Relaxed structures from a DFT study of these cases:
- an O vacancy with added N near the interface of amorphous HfO2 on amorphous In3GaZn2O8
- an O vacancy near the interface of amorphous HfO2 on amorphous In3GaZn2O8

They can include metastable forms and reference structures, such as a clean host or a free molecule. Learned potentials proposed many of the starting structures, and made any amorphous part.

A periodic cell (Ga10Hf40In30NO159Zn20, charge -1), relaxed in HSE06:
260
Lattice="11 0 0 0 11 0 0 0 26.6804" pbc="T T T"
O 4.342 5.782 0.32
In 1.719 9.244 0.261
O 5.045 0.03 0.524
Ga 0.832 4.08 0.747
O 3.479 8.291 0.71
O 10.504 5.395 0.905
In 9.636 1.83 0.954
Zn 5.074 1.887 1.111
O 0.409 7.784 1.107
O 7.032 5.313 1.424
Zn 6.902 7.398 1.417
O 7.424 9.681 1.467
O 8.856 7.362 1.557
In 9.607 9.406 1.786
In 1.899 0.942 1.937
O 0.608 2.593 1.907
O 0.696 10.215 1.886
O 1.94 5.074 1.951
In 4.847 9.528 1.957
In 3.658 6.532 2.096
Zn 7.217 0.414 2.324
In 8.9 5.277 2.345
O 3.564 2.147 2.435
Ga 0.733 6.465 2.396
O 9.235 0.418 2.479
O 6.458 2.295 2.504
Zn 5.949 4.14 2.457
O 5.373 7.634 2.744
O 9.178 3.215 2.753
O 3.103 10.408 2.92
Zn 3.027 3.821 3.254
O 2.116 7.372 3.251
O 4.601 5.046 3.43
O 5.753 10.716 3.547
O 10.489 5.989 3.644
In 1.511 9.258 3.695
Zn 4.187 0.839 3.868
O 10.24 9.107 3.867
Zn 7.78 2.452 3.972
In 0.004 3.34 4.003
O 7.889 5.638 4.224
O 0.653 1.269 4.303
In 9.922 0.118 4.533
O 1.849 3.997 4.731
In 5.745 6.603 4.658
In 9.21 7.399 4.654
O 7.254 8.123 4.831
O 7.992 0.692 4.935
In 6.605 9.953 5.328
O 3.442 1.296 5.525
O 9.786 3.664 5.62
O 7.051 3.107 5.668
O 3.803 6.918 5.653
O 1.809 9.294 5.738
Ga 8.078 4.663 5.84
In 2.59 5.259 6.204
In 1.5 1.093 6.268
O 6.305 5.528 6.326
O 4.71 9.705 6.316
O 10.622 0.014 6.529
O 9.884 7.915 6.518
Ga 3.317 8.471 6.514
Zn 5.495 3.607 6.873
Ga 4.228 0.389 6.951
In 7.599 1.452 6.963
Zn 0.287 9.152 6.995
O 7.4 10.391 7.193
O 5.534 1.585 7.381
O 8.807 5.298 7.428
O 3.827 4.284 7.485
O 1.016 5.472 7.461
In 10.553 3.961 7.674
O 2.687 0.248 7.915
O 0.832 2.238 7.917
Ga 9.159 7.029 7.924
O 9.066 2.318 8.067
Zn 6.364 6.059 8.155
O 2.782 8.103 8.234
In 10.262 0.568 8.576
O 7.522 7.574 8.634
O 6.319 4.096 8.773
O 0.409 9.74 8.879
Zn 1.458 6.699 8.97
In 6.996 9.643 9.065
O 10.456 6.979 9.209
Zn 5.409 1.358 9.406
Zn 2.11 1.927 9.362
In 4.307 4.489 9.536
O 4.995 10.431 9.521
In 2.524 9.75 9.552
O 7.263 1.341 9.739
O 8.976 10.107 9.694
In 7.997 3.392 9.784
O 10.024 4.245 9.801
O 5.291 6.434 9.832
O 3.963 2.48 9.875
O 2.672 5.677 10.254
Ga 10.416 8.743 10.27
O 10.425 1.192 10.523
O 2.309 0.45 10.738
O 1.317 8.053 10.71
Ga 9.779 5.911 10.817
In 7.066 7.067 10.958
In 3.813 7.193 11.145
O 6.571 9.089 11.115
In 8.494 0.583 11.236
O 1.653 2.972 11.188
O 7.943 5.169 11.16
N 9.131 7.643 11.279
O 3.56 9.158 11.527
Ga 5.127 10.164 11.484
In 10.607 3.022 11.57
Zn 0.748 0.374 11.848
O 8.531 2.67 11.809
In 3.545 1.936 11.917
O 4.048 4.081 12.112
In 2.035 4.796 12.106
O 5.397 0.891 12.213
O 10.878 5.179 12.196
O 10.814 9.71 12.152
O 5.443 6.756 12.555
In 1.293 8.315 12.787
Zn 8.043 4.187 12.91
In 9.094 8.742 13.039
O 8.028 10.706 13.012
O 10.854 1.534 13.166
O 2.621 6.612 13.172
Ga 4.991 5.106 13.269
O 2.632 1.023 13.575
O 5.188 9.868 13.684
O 6.388 4.084 13.814
O 10.721 7.452 13.896
O 1.285 3.945 13.977
Zn 5.875 8.068 13.974
Hf 6.371 0.404 14.187
O 7.728 7.9 14.269
Zn 3.369 10.373 14.325
O 9.166 4.631 14.439
Hf 10.977 5.557 14.386
Zn 9.798 0.742 14.664
Hf 1.206 2.047 14.685
O 2.222 8.775 14.673
O 4.331 5.311 15.01
O 5.224 1.925 15.11
Hf 3.138 7 15.338
O 8.092 0.481 15.378
O 0.499 10.98 15.416
Zn 8.312 6.716 15.587
O 10.45 2.477 15.653
O 4.888 7.983 15.681
Hf 5.825 3.9 15.776
O 1.501 5.915 15.842
O 2.475 2.373 16.247
O 5.899 10.771 16.201
O 10.021 5.945 16.283
O 3.136 10.718 16.296
O 7.484 2.815 16.411
Hf 9.253 3.871 16.446
O 6.965 5.446 16.4
Hf 1.381 9.748 16.663
Hf 4.357 1.212 16.846
O 7.641 7.915 17.118
Hf 5.825 8.932 17.197
Hf 7.788 0.914 17.302
O 2.503 7.833 17.292
O 4.666 3.401 17.353
O 10.806 8.296 17.391
O 0.151 4.114 17.617
Hf 0.656 6.424 17.651
O 9.475 10.686 17.672
Hf 2.031 3.32 17.917
O 9.262 2.08 18.244
O 8.64 4.657 18.239
O 5.952 1.276 18.332
Hf 7.091 6.028 18.36
O 5.309 7.392 18.436
Hf 9.05 8.812 18.351
O 4.507 9.895 18.53
O 7.232 10.028 18.532
O 1.298 10.677 18.479
O 3.375 1.894 18.688
O 2.195 5.189 18.726
O 0.913 2.137 19.136
Hf 10.495 0.571 19.223
O 5.983 4.818 19.345
Hf 5.249 3.001 19.445
Hf 10.062 3.68 19.436
Hf 3.616 8.149 19.367
O 10.697 5.883 19.52
O 8.361 7.191 19.519
O 1.504 7.729 19.761
O 10.023 9.499 20.008
Hf 5.906 10.702 20.029
Hf 2.506 0.681 20.086
O 6.831 2.45 20.522
Hf 1.538 5.789 20.638
O 4.524 1.04 20.731
O 9.843 1.944 20.706
O 8.735 4.5 20.749
O 3.631 6.58 20.663
O 2.728 9.718 20.741
O 5.088 9.041 20.915
O 0.649 0.193 21.005
O 0.499 3.998 21.041
Hf 9.314 6.345 21.145
O 4.301 3.694 21.152
Hf 0.717 9.085 21.191
O 7.331 10.649 21.389
O 2.311 1.929 21.719
O 0.115 6.989 21.895
Hf 7.489 3.499 22.001
Hf 0.331 2.153 22.073
O 8.057 7.614 22.109
Hf 4.398 5.498 22.222
O 6.415 5.221 22.39
O 2.267 5.643 22.539
Hf 4.16 2.153 22.65
Hf 3.914 9.146 22.587
Hf 8.22 9.53 22.662
O 1.973 8.57 22.823
O 10.235 9.41 22.801
O 4.21 0.041 23.121
O 8.858 5.366 23.087
O 6.196 2.368 23.265
O 8.895 2.624 23.282
O 4.804 7.378 23.275
O 4.043 4.056 23.634
O 0.607 0.684 23.722
O 0.426 3.253 23.816
Hf 7.27 6.595 23.802
Hf 1.355 6.877 23.818
O 8.624 10.92 24.245
O 7.288 8.657 24.264
Hf 9.723 4.218 24.55
O 3.214 1.833 24.559
Hf 7.543 1.709 24.672
Hf 10.519 10.258 24.687
O 3.756 9.212 24.846
O 6.142 0.201 24.939
O 10.939 5.919 24.904
O 5.764 5.809 25.002
O 2.815 6.318 25.044
O 0.595 8.517 25.237
Hf 4.133 0.126 25.262
Hf 1.175 1.908 25.259
O 8.042 3.515 25.486
O 8.419 6.262 25.483
Hf 3.854 4.346 25.599
Hf 4.497 7.402 25.584
Hf 7.302 9.905 26.074
O 10.852 0.582 26.191
O 10.598 3.128 26.206
O 9.305 9.162 26.214
O 2.164 3.523 26.272
Zn 6.759 4.689 26.306
O 5.266 3.192 26.402
Hf 10.031 7.119 26.358
O 2.381 0.3 26.502
O 6.052 8.311 26.55
O 7.961 0.971 26.62
